Relaxed point defects in SiO2 (P3221)

Each is one defect in a periodic cell, named by the atoms that it adds and removes. Nearby atoms may have rearranged, and its site needn't be the most stable one. Unless it was free, the lattice is the bulk crystal's, which may come from another functional.

One interstitial He atom (HeO12Si6), relaxed in r2SCAN with the lattice free:
19
Lattice="2.489 4.311 0 0.0271 -8.6377 -0.0725 0.1055 17.1832 -10.7133" pbc="T T T"
O 0.441 15.206 -10.098
O 0.442 10.218 -9.637
Si 1.568 15.061 -8.951
O 1.854 7.865 -8.35
He 1.929 11.749 -8.071
O 1.092 14.053 -7.793
Si 2.489 8.782 -7.191
O 1.347 9.696 -6.506
O 0.689 3.567 -6.044
Si 1.206 2.176 -5.418
O 0.128 6.749 -4.654
O 0.143 1.653 -4.322
Si 1.219 6.221 -3.587
O 0.727 4.831 -2.936
O 1.411 -1.312 -2.493
Si 2.369 -0.191 -1.842
O 1.44 0.905 -1.107
O 0.883 -5.182 -0.775
Si 1.361 2.086 -0.011
